Relaxed structures from a DFT study of these cases:
- a Si dangling bond (backed by two Si and one O) with added H near the interface of HfO2/nitrided SiO2 on Si(001)
- a Si dangling bond (backed by two Si and one O) near the interface of HfO2/nitrided SiO2 on Si(001)

They can include metastable forms and reference structures, such as a clean host or a free molecule. Learned potentials proposed many of the starting structures, and made any amorphous part.

A periodic cell (H5Hf33N8O122Si124, net moment 1 μB), relaxed in r2SCAN:
292
Lattice="10.8885 0 0 0 10.8885 0 0.129 1.8907 38.3862" pbc="T T T"
O 0.235 6.126 -0.002
O 2.247 8.245 0.04
Si 1.669 2.252 0.244
Si 6.519 1.276 0.282
Si 9.957 5 0.344
Si 7.01 7.49 0.306
Si 9.149 9.786 0.315
Si 4.709 10.58 0.407
Si 3.841 4.47 0.491
Si 1.218 7.18 0.805
Si 2.811 0.589 1.505
Si 5.54 3.181 1.48
Si 0.055 3.281 1.631
Si 8.223 5.977 1.619
Si 5.476 8.708 1.635
Si 8.12 0.435 1.762
Si 10.76 8.767 1.754
Si 2.723 5.88 1.98
Si 6.854 4.564 2.921
Si 1.405 10.13 2.924
Si 4.115 1.93 2.962
Si 9.555 1.887 2.964
Si 4.138 7.373 3.067
Si 9.443 7.355 3.099
Si 6.793 9.97 3.135
Si 1.315 4.521 3.206
Si 0.057 0.557 4.346
Si 8.192 3.239 4.348
Si 5.523 5.959 4.349
Si 2.721 8.742 4.348
Si 5.42 0.542 4.356
Si 2.771 3.199 4.45
Si 10.827 5.974 4.423
Si 8.144 8.668 4.508
Si 6.82 1.875 5.712
Si 4.144 4.614 5.73
Si 1.35 7.352 5.695
Si 4.07 10.098 5.732
Si 9.573 10.067 5.731
Si 1.39 1.86 5.798
Si 9.509 4.59 5.784
Si 6.813 7.283 5.83
Si 2.699 5.96 7.015
Si 8.191 0.524 7.08
Si 5.474 3.23 7.097
Si 10.91 3.241 7.133
Si 10.904 8.691 7.097
Si 5.45 8.752 7.069
Si 2.731 0.503 7.164
Si 8.189 5.945 7.18
Si 3.839 7.566 8.236
Si 4.115 1.887 8.489
Si 9.537 1.855 8.477
Si 6.871 4.515 8.483
Si 1.41 4.617 8.471
Si 9.596 7.309 8.501
Si 1.331 10.043 8.484
Si 6.848 10.054 8.476
H 4.809 6.659 9.181
Si 5.492 0.536 9.847
Si 10.881 0.51 9.825
Si 8.22 3.217 9.846
Si 2.765 3.264 9.849
Si 2.639 8.687 9.837
Si 8.204 8.655 9.826
Si 0.094 5.959 9.883
Si 5.709 5.673 10.096
Si 4.082 9.996 11.095
Si 1.357 1.896 11.153
Si 6.822 1.946 11.235
Si 9.603 4.567 11.193
Si 9.584 9.984 11.198
Si 4.084 4.56 11.345
Si 1.476 7.26 11.319
Si 6.933 7.261 11.251
Si 5.371 8.556 12.425
Si 2.728 11.384 12.416
Si 8.216 11.414 12.448
Si 0.049 3.232 12.596
Si 8.321 5.92 12.61
Si 0.079 8.628 12.606
Si 5.467 3.282 12.711
Si 2.844 5.946 12.817
Si 6.714 10.053 13.547
Si 3.988 1.838 13.848
Si 9.55 1.793 13.889
Si 1.456 10.038 13.866
Si 9.675 7.268 14.035
Si 1.378 4.555 14.108
Si 6.896 4.69 14.064
Si 4.319 7.306 14.193
Si 7.841 8.486 14.742
Si 5.206 11.127 14.961
Si 8.389 3.324 15.223
Si 3.036 8.976 15.241
Si 0.217 11.504 15.207
Si 2.424 2.821 15.312
Si 6.506 6.693 15.362
Si 10.618 5.59 15.511
O 9.531 4.397 15.607
O 4.175 10.077 15.67
O 1.274 1.728 15.801
H 7.973 9.146 16.049
O 6.006 0.985 16.131
O 10.369 10.687 16.42
H 3.109 3.316 16.529
O 7.87 2.72 16.649
O 2.273 8.541 16.62
O 7.28 6.705 16.905
O 10.804 5.854 17.126
Si 7.02 1.484 17.25
O 8.005 11.144 17.6
Si 9.42 10.362 17.678
O 2.303 6.244 17.842
O 4.468 7.795 17.826
O 9.257 8.726 17.821
Si 2.837 7.762 17.938
Si 7.986 7.712 18.025
O 6.064 1.997 18.447
Si 0.884 5.671 18.416
O 6.823 8.74 18.475
O 1.41 4.143 18.807
O 4.217 3.937 18.877
O 10.12 11 19
Si 5.427 8.216 19.068
Si 5.649 3.287 19.304
O 8.301 6.72 19.318
N 2.407 8.319 19.453
N 6.9 4.329 19.584
Si 2.799 4.202 19.672
O 0.275 6.391 19.746
O 2.722 11.064 19.837
O 5.727 6.878 19.948
O 4.828 9.415 19.955
Si 7.028 5.917 20.077
Si 3.226 9.569 20.227
O 8.404 1.905 20.293
Si 9.596 11.75 20.323
O 2.79 5.503 20.601
O 2.855 2.868 20.689
O 0.091 1.687 20.899
O 5.495 2.678 20.921
O 9.793 4.226 21.097
Hf 1.811 7.28 21.21
Hf 7.747 3.526 21.444
O 9.402 10.598 21.429
Hf 9.753 6.332 21.5
O 10.781 8.262 21.593
Hf 1.945 11.535 21.577
Si 4.097 2.751 21.748
N 7.587 5.69 21.681
Si 10.611 3.03 21.869
N 2.696 9.433 21.863
O 8.339 8.212 21.962
Si 9.59 9.201 22.178
O 0.648 5.89 22.323
O 3.62 1.383 22.496
O 1.082 3.323 22.624
O 9.337 2.498 22.729
O 4.09 3.97 22.81
O 2.998 6.747 22.871
O 5.488 8.166 23.04
Hf 7.126 7.141 23.251
O 7.011 3.399 23.388
Hf 2.16 4.942 23.416
O 1.365 11.307 23.497
O 9.228 6.346 23.66
Hf 3.658 8.534 23.671
O 9.704 9.584 23.754
O 1.455 8.368 24.304
Hf 8.368 2.301 24.541
Hf 3.077 1.27 24.587
O 4.946 2.111 24.628
Hf 5.359 4.126 24.554
O 6.391 5.881 24.763
O 7.108 11.569 24.753
Hf 0.569 9.994 24.942
O 2.055 3.017 25.045
O 1.092 5.641 24.986
O 3.599 10.274 25.032
O 3.617 4.923 25.141
O 7.509 8.292 25.058
O 9.824 11.832 25.071
O 9.915 3.658 25.173
Hf 9.946 5.646 25.343
Hf 8.316 10.095 25.342
O 3.752 7.648 25.51
Hf 0.335 2.292 25.96
Hf 1.95 7.233 26
O 1.501 11.501 26.005
O 9.953 9.488 26.293
O 7.719 2.585 26.434
Hf 5.782 1.414 26.473
Hf 6.925 6.858 26.542
O 5.338 3.596 26.618
O 8.496 5.73 26.636
O 3.66 1.617 26.7
Hf 3.222 3.787 26.842
O 1.436 9.071 26.752
O 10.873 6.702 27.043
Hf 3.067 10.397 27.194
O 5.591 8.194 27.328
O 7.702 10.894 27.27
O 10.23 1.805 27.622
O 1.401 3.24 27.585
O 2.624 5.939 27.637
O 5.099 10.636 27.556
O 5.85 5.767 27.92
O 8.102 8.212 28.001
Hf 10.09 8.493 27.992
Hf 8.293 1.817 28.263
O 6.215 1.954 28.423
Hf 6.574 9.555 28.532
Hf 4.392 7.179 28.61
O 3.087 8.794 28.631
O 1.922 11.234 28.661
O 3.879 3.818 28.838
Hf 5.933 3.917 28.802
Hf 0.898 5.741 28.86
Hf 0.726 1.976 29.191
O 7.923 3.607 29.323
O 10.312 10.03 29.261
O 0.561 7.679 29.356
O 10.702 4.089 29.511
O 5.611 8.321 29.833
Hf 1.528 9.601 29.928
O 9.528 1.709 29.976
O 4.629 6.06 30.322
O 7.369 10.491 30.27
O 2.051 5.674 30.365
O 1.987 2.881 30.596
Hf 3.418 4.381 30.794
O 5.519 3.591 30.885
Hf 9.297 3.701 30.889
O 0.845 11.613 30.932
O 8.805 5.599 31.112
O 3.02 9.806 31.154
Hf 9.722 10.922 31.206
O 0.179 9.287 31.643
Hf 5.464 7.473 31.721
Si 6.696 10.67 31.845
Si 6.037 2.672 32.148
N 5.545 11.961 32.055
O 7.721 2.778 32.298
O 0.142 4.123 32.33
Hf 1.179 2.272 32.389
N 5.71 9.387 32.377
Si 8.461 6.398 32.481
O 9.105 7.906 32.506
N 10.112 1.731 32.593
O 6.884 6.49 32.624
O 0.54 6.688 32.589
Hf 3.994 10.476 32.642
Si 10.702 8.141 32.713
N 8.162 10.983 32.654
O 3.075 3.87 32.81
O 3.981 6.958 32.884
Si 8.582 12.49 33.282
Si 10.877 5.365 33.356
O 5.566 3.447 33.497
O 2.594 12.056 33.484
O 9.279 5.587 33.647
O 2.905 9.492 33.985
Si 4.133 3.887 34.072
O 0.296 8.655 34.163
Si 3.954 6.811 34.485
O 1.032 2.536 34.838
O 0.707 5.066 34.779
Si 1.799 8.637 34.772
O 8.269 1.9 34.863
O 4.24 5.271 34.863
Si 2.484 1.765 35.007
O 2.465 7.179 35.01
O 3.664 2.825 35.209
O 5.122 7.708 35.201
Si 0.429 3.801 35.75
O 9.73 3.723 35.962
O 1.583 9.281 36.226
Si 8.67 2.542 36.313
O 2.489 11.688 36.26
O 4.235 9.736 36.603
Si 5.119 8.374 36.671
Si 2.717 10.213 36.867
O 7.382 3.118 37.141
O 1.205 3.738 37.147
O 6.566 8.76 37.276
O 9.548 12.416 37.251
H 9.585 6.374 37.43
H 4.606 12.12 37.377
O 4.428 7.3 37.643
O 8.235 10.504 38.247
O 2.901 5.289 38.261

A periodic cell (H5Hf33N8O122Si124, charge +1), relaxed in r2SCAN:
292
Lattice="10.8885 0 0 0 10.8885 0 0.129 1.8907 38.3862" pbc="T T T"
O 0.229 6.124 -0.004
O 2.268 8.235 0.037
Si 1.661 2.256 0.241
Si 6.514 1.276 0.267
Si 9.954 4.999 0.335
Si 7.011 7.484 0.307
Si 9.143 9.798 0.312
Si 4.701 10.576 0.399
Si 3.831 4.476 0.504
Si 1.218 7.188 0.78
Si 2.81 0.587 1.508
Si 5.532 3.166 1.488
Si 0.047 3.288 1.643
Si 8.233 5.975 1.628
Si 5.467 8.703 1.627
Si 10.766 8.778 1.739
Si 8.112 0.457 1.768
Si 2.695 5.885 1.997
Si 6.853 4.55 2.902
Si 1.404 10.129 2.922
Si 4.118 1.909 2.974
Si 9.555 1.897 2.974
Si 4.125 7.378 3.057
Si 9.479 7.355 3.091
Si 6.787 9.971 3.116
Si 1.305 4.51 3.224
Si 5.507 5.934 4.312
Si 5.421 0.515 4.384
Si 0.051 0.557 4.355
Si 8.185 3.259 4.371
Si 2.725 8.748 4.358
Si 2.769 3.192 4.465
Si 10.836 5.991 4.48
Si 8.169 8.677 4.479
Si 6.825 1.863 5.709
Si 4.144 4.61 5.73
Si 6.769 7.325 5.722
Si 1.402 7.354 5.734
Si 9.579 10.064 5.736
Si 1.361 1.879 5.802
Si 9.473 4.631 5.811
Si 4.046 10.094 5.768
Si 8.196 0.519 7.088
Si 5.48 3.214 7.086
Si 2.775 5.973 7.086
Si 0.049 8.7 7.1
Si 5.428 8.699 7.096
Si 2.715 0.53 7.186
Si 10.877 3.274 7.163
Si 8.022 6.136 7.377
H 7.089 7.137 8.175
Si 9.547 1.842 8.483
Si 4.135 1.881 8.497
Si 6.803 4.497 8.521
Si 1.439 4.602 8.472
Si 4.146 7.289 8.471
Si 1.387 10.006 8.502
Si 6.865 10.014 8.454
Si 9.698 7.331 8.551
Si 5.515 0.514 9.846
Si 10.912 0.487 9.843
Si 2.74 8.61 9.823
Si 8.244 8.653 9.846
Si 8.216 3.212 9.855
Si 2.786 3.261 9.87
Si 0.151 5.947 9.912
Si 5.474 5.9 9.87
Si 4.084 10.003 11.095
Si 1.359 1.906 11.156
Si 6.821 1.945 11.238
Si 9.601 4.577 11.188
Si 6.89 7.248 11.176
Si 9.582 10.006 11.218
Si 4.085 4.645 11.301
Si 1.508 7.277 11.337
Si 5.385 8.573 12.423
Si 2.728 11.395 12.426
Si 8.222 11.441 12.476
Si 0.047 3.247 12.609
Si 8.285 5.927 12.587
Si 0.086 8.643 12.605
Si 5.461 3.33 12.669
Si 2.846 5.959 12.848
Si 6.726 10.058 13.545
Si 3.997 1.88 13.817
Si 9.564 1.81 13.909
Si 1.46 10.044 13.868
Si 9.666 7.274 14.001
Si 1.377 4.565 14.121
Si 6.886 4.689 14.06
Si 4.34 7.326 14.194
Si 7.853 8.497 14.744
Si 5.224 11.17 14.946
Si 8.383 3.33 15.241
Si 3.055 9.009 15.25
Si 0.229 11.506 15.227
Si 2.439 2.831 15.321
Si 6.521 6.701 15.372
Si 10.61 5.608 15.513
O 9.503 4.438 15.571
O 4.176 10.137 15.65
O 1.301 1.725 15.8
H 8.007 9.159 16.043
O 6.043 1.042 16.087
O 10.376 10.686 16.424
H 3.133 3.323 16.531
O 2.291 8.574 16.617
O 7.899 2.737 16.678
O 7.294 6.706 16.897
O 10.788 5.861 17.121
Si 7.032 1.496 17.256
O 8.002 11.139 17.577
Si 9.419 10.362 17.685
O 2.285 6.266 17.801
O 4.471 7.798 17.814
O 9.257 8.726 17.816
Si 2.838 7.772 17.937
Si 7.991 7.709 18.038
O 6.059 1.99 18.439
Si 0.884 5.682 18.411
O 6.821 8.736 18.463
O 1.419 4.152 18.777
O 4.217 3.928 18.857
O 10.114 11.008 18.997
Si 5.426 8.213 19.066
Si 5.646 3.283 19.305
O 8.3 6.712 19.316
N 2.405 8.324 19.446
N 6.9 4.322 19.578
Si 2.802 4.206 19.654
O 0.273 6.393 19.738
O 2.725 11.067 19.837
O 5.728 6.872 19.937
O 4.829 9.413 19.949
Si 7.025 5.907 20.079
Si 3.226 9.57 20.225
O 8.395 1.899 20.288
Si 9.589 11.748 20.33
O 2.8 5.524 20.556
O 2.847 2.884 20.681
O 0.085 1.68 20.904
O 5.484 2.675 20.915
O 9.79 4.22 21.102
Hf 1.813 7.274 21.208
O 9.389 10.582 21.417
Hf 7.746 3.521 21.451
Hf 9.751 6.326 21.517
O 10.78 8.254 21.595
Hf 1.938 11.522 21.581
Si 4.085 2.754 21.743
N 7.58 5.682 21.681
Si 10.607 3.023 21.877
N 2.694 9.427 21.858
O 8.339 8.197 21.963
Si 9.587 9.192 22.177
O 0.655 5.879 22.315
O 3.606 1.387 22.49
O 1.079 3.316 22.63
O 9.329 2.49 22.73
O 4.084 3.971 22.807
O 2.995 6.736 22.866
O 5.483 8.158 23.034
Hf 7.117 7.136 23.255
O 7.008 3.393 23.391
Hf 2.154 4.933 23.429
O 1.36 11.297 23.496
O 9.231 6.332 23.658
Hf 3.653 8.526 23.672
O 9.7 9.581 23.751
O 1.452 8.36 24.302
Hf 8.364 2.295 24.549
Hf 3.071 1.264 24.586
O 4.94 2.106 24.625
Hf 5.353 4.12 24.553
O 6.386 5.874 24.762
O 7.102 11.563 24.756
Hf 0.566 9.986 24.943
O 2.047 3.011 25.047
O 1.085 5.637 24.991
O 3.593 10.267 25.029
O 3.612 4.915 25.144
O 7.506 8.283 25.055
O 9.819 11.826 25.074
O 9.911 3.651 25.179
Hf 8.312 10.088 25.34
Hf 9.94 5.639 25.351
O 3.748 7.638 25.504
Hf 0.329 2.283 25.968
Hf 1.945 7.23 26
O 1.496 11.495 26.004
O 9.948 9.48 26.291
O 7.719 2.567 26.445
Hf 5.78 1.406 26.472
Hf 6.918 6.85 26.544
O 5.334 3.587 26.619
O 8.488 5.721 26.639
O 3.656 1.61 26.698
Hf 3.216 3.773 26.841
O 1.435 9.067 26.75
O 10.868 6.702 27.045
Hf 3.063 10.392 27.193
O 5.582 8.186 27.326
O 7.702 10.88 27.27
O 5.096 10.629 27.549
O 10.222 1.793 27.632
O 1.398 3.224 27.589
O 2.623 5.937 27.638
O 5.841 5.76 27.919
O 8.096 8.203 27.999
Hf 10.082 8.494 27.994
Hf 8.289 1.791 28.275
O 6.212 1.942 28.427
Hf 6.566 9.546 28.528
Hf 4.387 7.171 28.61
O 3.085 8.792 28.632
O 1.92 11.229 28.663
O 3.871 3.806 28.84
Hf 5.922 3.907 28.792
Hf 0.902 5.752 28.86
Hf 0.723 1.965 29.194
O 7.918 3.612 29.301
O 10.307 10.032 29.264
O 0.559 7.684 29.358
O 10.687 4.116 29.492
O 5.609 8.311 29.831
Hf 1.525 9.593 29.929
O 9.531 1.721 30.003
O 4.62 6.053 30.325
O 7.357 10.495 30.257
O 2.049 5.669 30.372
O 1.964 2.885 30.597
Hf 9.27 3.746 30.841
Hf 3.412 4.371 30.794
O 5.53 3.588 30.884
O 0.851 11.599 30.934
O 8.787 5.634 31.11
O 3.011 9.781 31.167
Hf 9.727 10.911 31.221
O 0.174 9.269 31.645
Hf 5.455 7.466 31.717
Si 6.687 10.665 31.833
Si 6.052 2.666 32.142
N 5.541 11.959 32.05
O 7.744 2.763 32.294
O 10.988 4.088 32.333
Hf 1.165 2.245 32.392
N 5.704 9.382 32.37
Si 8.446 6.409 32.495
O 9.099 7.91 32.543
O 6.87 6.495 32.642
O 0.522 6.665 32.584
Hf 3.994 10.47 32.639
N 8.147 10.967 32.649
N 10.144 1.638 32.669
Si 10.702 8.128 32.719
O 3.085 3.859 32.813
O 3.979 6.952 32.895
Si 10.853 5.343 33.347
Si 8.585 12.461 33.287
O 5.584 3.439 33.496
O 2.593 12.044 33.49
O 9.258 5.574 33.649
O 2.931 9.487 34.013
Si 4.147 3.872 34.067
O 0.318 8.637 34.166
Si 3.962 6.79 34.49
O 0.694 5.057 34.771
Si 1.817 8.621 34.775
O 8.246 1.886 34.868
O 1.042 2.53 34.862
O 4.251 5.252 34.87
Si 2.494 1.757 35.007
O 2.479 7.163 35.03
O 3.682 2.809 35.21
O 5.131 7.68 35.223
Si 0.425 3.798 35.743
O 9.725 3.716 35.963
O 1.6 9.261 36.238
Si 8.66 2.541 36.298
O 2.498 11.682 36.266
O 4.259 9.736 36.614
Si 5.129 8.367 36.675
Si 2.734 10.204 36.855
O 7.375 3.12 37.139
O 1.184 3.756 37.159
O 6.581 8.743 37.285
O 9.534 12.421 37.256
H 9.584 6.361 37.428
H 4.597 12.121 37.369
O 4.436 7.321 37.684
O 2.894 5.294 38.279
O 8.23 10.51 38.273

A periodic cell (H5Hf33N8O122Si124, net moment 1 μB), relaxed in r2SCAN:
292
Lattice="10.8885 0 0 0 10.8885 0 0.129 1.8907 38.3862" pbc="T T T"
O 0.254 6.105 -0.001
O 2.253 8.231 0.047
Si 6.525 1.249 0.291
Si 1.68 2.234 0.25
Si 9.975 4.981 0.346
Si 7.019 7.469 0.319
Si 9.155 9.768 0.324
Si 4.721 10.547 0.415
Si 3.856 4.444 0.506
Si 1.23 7.162 0.813
Si 2.822 0.564 1.502
Si 5.55 3.146 1.499
Si 0.067 3.263 1.638
Si 8.246 5.956 1.624
Si 5.482 8.678 1.654
Si 8.127 0.414 1.772
Si 10.77 8.748 1.761
Si 2.736 5.861 1.988
Si 6.875 4.542 2.917
Si 1.416 10.117 2.924
Si 4.13 1.878 2.979
Si 9.564 1.869 2.967
Si 4.144 7.345 3.095
Si 9.467 7.333 3.114
Si 6.806 9.942 3.146
Si 1.332 4.499 3.214
Si 0.065 0.539 4.345
Si 8.202 3.219 4.348
Si 5.429 0.487 4.394
Si 2.778 3.158 4.448
Si 5.541 5.92 4.356
Si 10.848 5.947 4.446
Si 2.715 8.728 4.362
Si 8.156 8.642 4.519
Si 6.836 1.85 5.714
Si 4.178 4.541 5.719
Si 1.336 7.361 5.721
Si 9.582 10.056 5.732
Si 1.397 1.833 5.802
Si 9.513 4.569 5.789
Si 6.819 7.265 5.838
Si 4.078 10.035 5.785
H 3.73 6.981 5.96
Si 2.871 6.054 6.998
Si 8.213 0.522 7.08
Si 0.045 3.242 7.129
Si 5.502 3.196 7.108
Si 10.893 8.69 7.116
Si 2.743 0.487 7.174
Si 8.195 5.928 7.182
Si 5.458 8.677 7.155
Si 4.122 1.878 8.498
Si 9.544 1.87 8.473
Si 1.435 4.632 8.452
Si 6.813 4.571 8.497
Si 4.133 7.319 8.543
Si 9.589 7.305 8.511
Si 1.365 10.009 8.496
Si 6.864 10.059 8.473
Si 10.899 0.504 9.827
Si 8.2 3.248 9.834
Si 2.775 3.28 9.845
Si 2.705 8.632 9.844
Si 8.204 8.665 9.836
Si 5.501 0.533 9.853
Si 5.47 5.92 9.878
Si 0.111 5.968 9.874
Si 1.357 1.912 11.147
Si 4.077 10.01 11.108
Si 6.823 1.962 11.228
Si 9.603 4.579 11.178
Si 6.868 7.268 11.194
Si 9.585 9.998 11.199
Si 4.093 4.629 11.294
Si 1.474 7.275 11.327
Si 5.374 8.58 12.436
Si 2.723 11.407 12.416
Si 8.218 11.436 12.448
Si 0.042 3.25 12.591
Si 8.289 5.936 12.564
Si 0.073 8.644 12.604
Si 5.464 3.329 12.67
Si 2.838 5.957 12.817
Si 6.714 10.081 13.549
Si 3.986 1.885 13.822
Si 9.55 1.812 13.891
Si 1.449 10.055 13.862
Si 6.89 4.709 14.047
Si 9.646 7.281 14.002
Si 1.367 4.575 14.104
Si 4.313 7.326 14.196
Si 7.832 8.507 14.739
Si 5.202 11.172 14.944
Si 8.377 3.342 15.216
Si 3.034 9.006 15.235
Si 0.218 11.52 15.207
Si 2.421 2.845 15.304
Si 6.498 6.713 15.357
Si 10.6 5.61 15.495
O 9.515 4.42 15.601
O 4.163 10.123 15.644
O 1.282 1.741 15.795
H 7.985 9.156 16.047
O 5.989 1.027 16.123
O 10.372 10.703 16.421
H 3.11 3.338 16.518
O 7.862 2.744 16.647
O 2.277 8.582 16.621
O 7.275 6.72 16.9
O 10.796 5.882 17.109
Si 7.013 1.504 17.242
O 7.997 11.158 17.576
Si 9.412 10.377 17.671
O 2.294 6.274 17.824
O 4.466 7.817 17.823
O 9.252 8.741 17.818
Si 2.833 7.788 17.932
Si 7.982 7.725 18.022
O 6.066 2.005 18.45
Si 0.878 5.694 18.399
O 6.821 8.754 18.476
O 1.409 4.166 18.787
O 4.213 3.947 18.866
O 10.104 11.016 18.996
Si 5.425 8.23 19.068
Si 5.644 3.298 19.302
O 8.297 6.73 19.314
N 2.403 8.337 19.45
N 6.894 4.339 19.584
Si 2.795 4.219 19.657
O 0.269 6.406 19.735
O 2.722 11.08 19.841
O 5.723 6.889 19.944
O 4.827 9.427 19.959
Si 7.023 5.928 20.074
Si 3.224 9.583 20.228
O 8.394 1.914 20.297
Si 9.586 11.759 20.325
O 2.79 5.524 20.581
O 2.844 2.891 20.682
O 0.082 1.695 20.9
O 5.484 2.69 20.918
O 9.787 4.234 21.097
Hf 1.808 7.289 21.201
Hf 7.74 3.537 21.445
O 9.395 10.604 21.427
Hf 9.749 6.341 21.495
O 10.776 8.27 21.592
Hf 1.935 11.54 21.58
Si 4.083 2.766 21.741
N 7.582 5.701 21.678
Si 10.605 3.038 21.871
N 2.691 9.443 21.863
O 8.334 8.219 21.963
Si 9.586 9.208 22.177
O 0.646 5.896 22.313
O 3.605 1.4 22.493
O 1.075 3.331 22.627
O 9.331 2.507 22.731
O 4.082 3.982 22.808
O 2.992 6.754 22.865
O 5.483 8.17 23.04
Hf 7.122 7.147 23.251
O 7.006 3.407 23.39
Hf 2.154 4.951 23.414
O 1.359 11.311 23.5
O 9.225 6.349 23.658
Hf 3.652 8.539 23.67
O 9.701 9.591 23.754
O 1.452 8.371 24.305
Hf 8.363 2.306 24.543
Hf 3.071 1.275 24.587
O 4.94 2.116 24.627
Hf 5.352 4.131 24.553
O 6.385 5.885 24.762
O 7.103 11.574 24.755
Hf 0.565 9.996 24.944
O 2.05 3.02 25.049
O 1.087 5.648 24.983
O 3.594 10.278 25.031
O 3.611 4.928 25.142
O 7.505 8.296 25.059
O 9.818 11.837 25.074
O 9.912 3.661 25.177
Hf 9.942 5.649 25.342
Hf 8.312 10.099 25.344
O 3.748 7.652 25.507
Hf 0.33 2.294 25.964
Hf 1.947 7.235 26.002
O 1.496 11.503 26.007
O 9.948 9.488 26.294
O 7.716 2.586 26.438
Hf 5.778 1.417 26.473
Hf 6.919 6.86 26.542
O 5.334 3.598 26.617
O 8.491 5.733 26.635
O 3.656 1.618 26.7
Hf 3.218 3.789 26.843
O 1.433 9.072 26.754
O 10.87 6.701 27.044
Hf 3.065 10.398 27.194
O 5.585 8.194 27.331
O 7.7 10.893 27.272
O 10.227 1.805 27.626
O 1.398 3.241 27.59
O 2.621 5.938 27.636
O 5.096 10.637 27.554
O 5.848 5.768 27.922
O 8.098 8.213 28.002
Hf 10.087 8.492 27.993
Hf 8.29 1.815 28.267
O 6.211 1.955 28.424
Hf 6.57 9.554 28.533
Hf 4.391 7.177 28.615
O 3.086 8.793 28.631
O 1.921 11.233 28.663
O 3.877 3.816 28.84
Hf 5.931 3.918 28.805
Hf 0.897 5.738 28.86
Hf 0.724 1.973 29.195
O 7.921 3.605 29.326
O 10.311 10.028 29.262
O 0.559 7.676 29.356
O 10.7 4.088 29.515
O 5.61 8.317 29.835
Hf 1.527 9.597 29.929
O 9.527 1.706 29.981
O 4.631 6.055 30.325
O 7.365 10.489 30.269
O 2.052 5.671 30.364
O 1.984 2.878 30.599
Hf 3.417 4.376 30.798
O 5.519 3.586 30.888
Hf 9.295 3.699 30.892
O 0.846 11.607 30.935
O 8.804 5.596 31.119
O 3.019 9.799 31.155
Hf 9.724 10.918 31.209
O 0.179 9.278 31.644
Hf 5.465 7.467 31.724
Si 6.695 10.665 31.846
N 5.545 11.956 32.057
Si 6.038 2.667 32.15
O 7.723 2.77 32.303
O 0.138 4.113 32.336
Hf 1.18 2.264 32.394
N 5.711 9.382 32.379
Si 8.462 6.394 32.489
O 9.108 7.901 32.514
N 10.116 1.717 32.603
O 6.885 6.486 32.631
O 0.541 6.678 32.596
Hf 3.994 10.469 32.643
Si 10.705 8.134 32.716
N 8.162 10.976 32.654
O 3.075 3.861 32.813
O 3.985 6.95 32.891
Si 8.583 12.48 33.288
Si 10.876 5.356 33.364
O 5.567 3.442 33.498
O 2.596 12.046 33.487
O 9.278 5.581 33.654
O 2.912 9.483 33.989
Si 4.133 3.878 34.075
O 0.303 8.651 34.164
Si 3.958 6.801 34.492
O 1.037 2.522 34.847
O 0.707 5.053 34.786
Si 1.805 8.63 34.776
O 8.272 1.886 34.87
O 4.239 5.26 34.868
Si 2.49 1.752 35.012
O 2.469 7.171 35.017
O 3.669 2.813 35.211
O 5.129 7.692 35.211
Si 0.433 3.788 35.758
O 9.734 3.706 35.972
O 1.587 9.275 36.23
Si 8.675 2.524 36.321
O 2.507 11.674 36.264
O 4.239 9.708 36.617
Si 5.13 8.351 36.684
Si 2.725 10.197 36.874
O 7.387 3.098 37.15
O 1.211 3.726 37.154
O 6.577 8.742 37.286
O 9.553 12.396 37.258
H 9.604 6.354 37.432
H 4.628 12.081 37.385
O 4.455 7.269 37.659
O 2.911 5.272 38.27
O 8.236 10.491 38.26
